Relaxed structures: Pt3Sn(111) on PbF2(111) (fluorite structure)

The metal film is strained to fit the substrate, and the learned potential PET-MAD placed it. DFT then relaxed the substrate's upper half and the film's two nearest planes, with the rest of the film rigid.

The interface (42 F, 21 Pb, 48 Pt and 16 Sn atoms), relaxed in r2SCAN+rVV10:
127
Lattice="-10.4134 3.6073 0 -8.3307 -7.2146 0 0 0 28.9879" pbc="T T F"
F -12.498 -4.811 5.5
F -8.332 -4.811 5.5
F -14.58 -1.204 5.5
F -10.415 -1.204 5.5
F -6.25 -1.204 5.5
F -2.084 -1.204 5.5
F -8.332 2.404 5.5
Pb -10.418 -6.015 6.155
Pb -16.666 -2.408 6.155
Pb -12.5 -2.408 6.155
Pb -8.335 -2.408 6.155
Pb -4.17 -2.408 6.155
Pb -10.418 1.2 6.155
Pb -6.252 1.2 6.155
F -14.58 -3.608 7.05
F -10.415 -3.609 7.05
F -6.249 -3.608 7.05
F -12.497 -0.001 7.05
F -8.332 -0.001 7.05
F -4.167 -0.001 7.05
F -0.001 -0.001 7.05
F -10.415 -6.014 8.611
F -16.663 -2.406 8.611
F -12.498 -2.406 8.611
F -8.333 -2.406 8.611
F -4.167 -2.406 8.611
F -10.415 1.201 8.611
F -6.25 1.201 8.611
Pb -14.579 -3.607 9.525
Pb -10.413 -3.607 9.525
Pb -6.248 -3.607 9.525
Pb -12.496 0 9.525
Pb -8.331 0 9.525
Pb -4.165 0 9.525
Pb 0 0 9.525
F -12.506 -4.799 10.384
F -8.214 -4.848 10.437
F -14.563 -1.2 10.389
F -10.419 -1.218 10.38
F -2.111 -1.085 10.441
F -8.421 2.324 10.436
F -6.249 -1.203 10.471
F -14.809 -3.886 11.991
F -10.052 -3.671 11.994
F -12.599 0.338 11.997
F -6.119 -3.661 12.077
F -8.44 -0.08 12.078
F 0.002 0 12.075
F -4.179 0.142 12.079
F -12.492 -2.407 12.358
Pb -8.15 -4.815 12.929
Pb -6.247 -1.2 12.851
Pb -2.161 -1.047 12.93
Pb -8.421 2.258 12.932
Pb -12.771 -4.729 12.962
Pb -10.344 -1.484 12.964
Pb -14.362 -0.999 12.957
F -8.202 -2.52 13.483
F -4.125 -2.238 13.462
F -6.409 1.155 13.489
F -10.396 -5.41 13.89
F -16.132 -2.71 13.89
F -10.924 0.916 13.891
Sn -10.422 -4.85 15.964
Sn -15.631 -2.958 15.963
Sn -11.386 0.608 15.965
Pt -12.976 -3.904 16.169
Pt -10.929 -2.076 16.167
Pt -13.537 -1.217 16.166
Pt -8.375 -3.023 16.348
Pt -3.577 -2.14 16.347
Sn -6.23 -1.196 16.297
Pt -6.74 1.571 16.349
Pt -7.824 -5.704 16.368
Pt -5.717 -3.897 16.372
Pt -8.828 -0.291 16.373
Pt -1.528 -0.322 16.369
Pt -4.147 0.599 16.373
Pt -9.339 2.438 16.367
Sn -13.505 -5.373 18.593
Sn -18.724 -3.599 18.648
Sn -9.386 -1.801 18.593
Sn -14.538 -0.019 18.592
Pt -10.914 -6.295 18.739
Pt -16.109 -4.493 18.737
Pt -8.844 -4.495 18.737
Pt -11.438 -3.597 18.69
Pt -14.034 -2.696 18.69
Pt -6.768 -2.694 18.727
Pt -16.633 -1.799 18.739
Pt -11.956 -0.897 18.689
Pt -4.66 -0.912 18.728
Pt -7.258 0.022 18.727
Pt -9.881 0.905 18.739
Pt -12.476 1.798 18.738
Pt -9.351 -6.003 21.086
Pt -11.954 -5.101 21.086
Pt -14.557 -4.199 21.086
Sn -7.268 -4.199 21.086
Pt -17.161 -3.297 21.086
Pt -9.871 -3.297 21.086
Sn -12.475 -2.396 21.086
Pt -5.185 -2.396 21.086
Pt -15.078 -1.494 21.086
Pt -7.789 -1.494 21.086
Pt -10.392 -0.592 21.086
Sn -3.103 -0.592 21.086
Pt -12.995 0.31 21.086
Pt -5.706 0.31 21.086
Sn -8.31 1.212 21.086
Pt -10.913 2.113 21.086
Pt -7.789 -5.702 23.401
Sn -10.392 -4.801 23.401
Pt -12.995 -3.899 23.401
Pt -5.706 -3.899 23.401
Sn -15.599 -2.997 23.401
Pt -8.309 -2.997 23.401
Pt -10.913 -2.095 23.401
Pt -3.623 -2.095 23.401
Pt -13.516 -1.193 23.401
Sn -6.227 -1.193 23.401
Pt -8.83 -0.291 23.401
Pt -1.541 -0.291 23.401
Sn -11.433 0.61 23.401
Pt -4.144 0.61 23.401
Pt -6.747 1.512 23.401
Pt -9.351 2.414 23.401

The substrate's slab alone (42 F and 21 Pb atoms), relaxed in r2SCAN+rVV10:
63
Lattice="-10.4134 3.6073 0 -8.3307 -7.2146 0 0 0 28.9879" pbc="T T F"
F -12.498 -4.811 5.5
F -8.332 -4.811 5.5
F -14.58 -1.204 5.5
F -10.415 -1.204 5.5
F -6.25 -1.204 5.5
F -2.084 -1.204 5.5
F -8.332 2.404 5.5
Pb -10.418 -6.015 6.155
Pb -16.666 -2.408 6.155
Pb -12.5 -2.408 6.155
Pb -8.335 -2.408 6.155
Pb -4.17 -2.408 6.155
Pb -10.418 1.2 6.155
Pb -6.252 1.2 6.155
F -14.58 -3.608 7.05
F -10.415 -3.609 7.05
F -6.249 -3.608 7.05
F -12.497 -0.001 7.05
F -8.332 -0.001 7.05
F -4.167 -0.001 7.05
F -0.001 -0.001 7.05
F -10.415 -6.014 8.611
F -16.663 -2.406 8.611
F -12.498 -2.406 8.611
F -8.333 -2.406 8.611
F -4.167 -2.406 8.611
F -10.415 1.201 8.611
F -6.25 1.201 8.611
Pb -14.579 -3.607 9.525
Pb -10.413 -3.607 9.525
Pb -6.248 -3.607 9.525
Pb -12.496 0 9.525
Pb -8.331 0 9.525
Pb -4.165 0 9.525
Pb 0 0 9.525
F -12.503 -4.809 10.441
F -8.323 -4.812 10.432
F -14.574 -1.2 10.442
F -10.414 -1.21 10.442
F -6.249 -1.203 10.44
F -2.088 -1.199 10.433
F -8.334 2.398 10.433
F -14.626 -3.605 12.004
F -10.389 -3.649 11.994
F -6.241 -3.616 12
F -12.47 0.036 11.998
F -8.34 -0.007 11.999
F -4.163 0.009 12.002
F -10.415 3.604 12.003
Pb -12.48 -4.83 12.897
Pb -8.333 -4.815 12.903
Pb -14.6 -1.212 12.89
Pb -10.406 -1.195 12.891
Pb -6.248 -1.204 12.898
Pb -2.078 -1.219 12.9
Pb -8.329 2.406 12.898
F -12.496 -2.41 13.425
F -8.322 -2.414 13.547
F -4.165 -2.4 13.547
F -10.42 -5.998 13.574
F -16.681 -2.388 13.563
F -10.409 1.202 13.57
F -6.256 1.196 13.552

The substrate's slab alone (42 F and 21 Pb atoms), relaxed in r2SCAN+rVV10:
63
Lattice="-10.4134 3.6073 0 -8.3307 -7.2146 0 0 0 28.9879" pbc="T T F"
F -12.498 -4.811 5.5
F -8.332 -4.811 5.5
F -14.58 -1.204 5.5
F -10.415 -1.204 5.5
F -6.25 -1.204 5.5
F -2.084 -1.204 5.5
F -8.332 2.404 5.5
Pb -10.418 -6.015 6.155
Pb -16.666 -2.408 6.155
Pb -12.5 -2.408 6.155
Pb -8.335 -2.408 6.155
Pb -4.17 -2.408 6.155
Pb -10.418 1.2 6.155
Pb -6.252 1.2 6.155
F -14.58 -3.608 7.05
F -10.415 -3.609 7.05
F -6.249 -3.608 7.05
F -12.497 -0.001 7.05
F -8.332 -0.001 7.05
F -4.167 -0.001 7.05
F -0.001 -0.001 7.05
F -10.415 -6.014 8.611
F -16.663 -2.406 8.611
F -12.498 -2.406 8.611
F -8.333 -2.406 8.611
F -4.167 -2.406 8.611
F -10.415 1.201 8.611
F -6.25 1.201 8.611
Pb -14.579 -3.607 9.525
Pb -10.413 -3.607 9.525
Pb -6.248 -3.607 9.525
Pb -12.496 0 9.525
Pb -8.331 0 9.525
Pb -4.165 0 9.525
Pb 0 0 9.525
F -12.498 -4.811 10.438
F -8.333 -4.811 10.438
F -14.581 -1.204 10.438
F -10.415 -1.204 10.438
F -6.25 -1.204 10.438
F -2.085 -1.204 10.438
F -8.333 2.403 10.438
F -14.582 -3.61 11.998
F -10.416 -3.61 11.998
F -6.251 -3.61 11.998
F -12.499 -0.003 11.998
F -8.333 -0.003 11.998
F -4.168 -0.003 11.998
F -0.003 -0.003 11.998
Pb -12.5 -4.812 12.892
Pb -8.335 -4.812 12.892
Pb -14.583 -1.204 12.892
Pb -10.417 -1.204 12.892
Pb -6.252 -1.204 12.892
Pb -2.087 -1.204 12.892
Pb -8.335 2.403 12.892
F -10.417 -6.015 13.55
F -16.665 -2.408 13.55
F -12.499 -2.408 13.55
F -8.334 -2.408 13.55
F -4.169 -2.408 13.55
F -10.417 1.199 13.55
F -6.251 1.199 13.55

The strained film alone (48 Pt and 16 Sn atoms), relaxed in r2SCAN+rVV10:
64
Lattice="-10.4134 3.6073 0 -8.3307 -7.2146 0 0 0 28.9879" pbc="T T F"
Sn -10.228 -4.684 15.372
Sn -15.434 -2.881 15.372
Sn -6.062 -1.077 15.372
Sn -11.269 0.726 15.372
Pt -7.626 -5.588 15.71
Pt -12.833 -3.785 15.71
Pt -5.539 -3.782 15.708
Pt -8.147 -2.878 15.709
Pt -10.745 -1.978 15.708
Pt -3.461 -1.981 15.71
Pt -13.353 -1.074 15.709
Pt -8.667 -0.177 15.71
Pt -1.373 -0.175 15.708
Pt -3.981 0.729 15.709
Pt -6.58 1.629 15.708
Pt -9.188 2.533 15.709
Sn -13.35 -5.283 17.981
Sn -18.557 -3.48 17.981
Sn -9.185 -1.676 17.981
Sn -14.391 0.127 17.981
Pt -10.744 -6.178 18.057
Pt -15.95 -4.375 18.057
Pt -8.67 -4.382 18.058
Pt -11.263 -3.485 18.057
Pt -13.877 -2.579 18.058
Pt -6.578 -2.571 18.057
Pt -16.469 -1.681 18.057
Pt -11.785 -0.768 18.057
Pt -4.505 -0.775 18.058
Pt -7.097 0.123 18.057
Pt -9.711 1.029 18.058
Pt -12.304 1.926 18.057
Pt -9.183 -5.884 20.423
Pt -11.787 -4.982 20.424
Pt -14.39 -4.08 20.423
Sn -7.101 -4.08 20.424
Pt -16.993 -3.178 20.424
Pt -9.704 -3.179 20.424
Sn -12.307 -2.277 20.424
Pt -5.018 -2.277 20.423
Pt -14.911 -1.375 20.424
Pt -7.621 -1.375 20.424
Pt -10.225 -0.473 20.423
Sn -2.935 -0.473 20.424
Pt -12.828 0.429 20.424
Pt -5.539 0.429 20.424
Sn -8.142 1.331 20.424
Pt -10.745 2.232 20.424
Pt -7.621 -5.583 22.738
Sn -10.225 -4.682 22.738
Pt -12.828 -3.78 22.738
Pt -5.539 -3.78 22.738
Sn -15.431 -2.878 22.738
Pt -8.142 -2.878 22.738
Pt -10.745 -1.976 22.738
Pt -3.456 -1.976 22.738
Pt -13.349 -1.074 22.738
Sn -6.059 -1.074 22.738
Pt -8.663 -0.172 22.738
Pt -1.373 -0.172 22.738
Sn -11.266 0.729 22.738
Pt -3.977 0.729 22.738
Pt -6.58 1.631 22.738
Pt -9.183 2.533 22.738
